Relaxed crystal structures

AgGa5S8 (P-42m), relaxed in r2SCAN:
{"group": "P-42m", "cell": {"a": 5.202, "c": 11.288}, "sites": [["Ag", "1a", 0, 0, 0], ["Ga", "1b", 0.5, 0.5, 0.5], ["Ga", "4m", 0, 0.5, 0.2602], ["S", "4n", 0.2391, 0.2391, 0.3892], ["S", "4n", 0.2624, 0.2624, 0.854]]}

AgIn5Te8 (P-42m), relaxed in r2SCAN:
{"group": "P-42m", "cell": {"a": 6.282, "c": 12.769}, "sites": [["Ag", "1a", 0, 0, 0], ["In", "1b", 0.5, 0.5, 0.5], ["In", "4m", 0, 0.5, 0.2449], ["Te", "4n", 0.2264, 0.2264, 0.3867], ["Te", "4n", 0.2691, 0.2691, 0.8853]]}
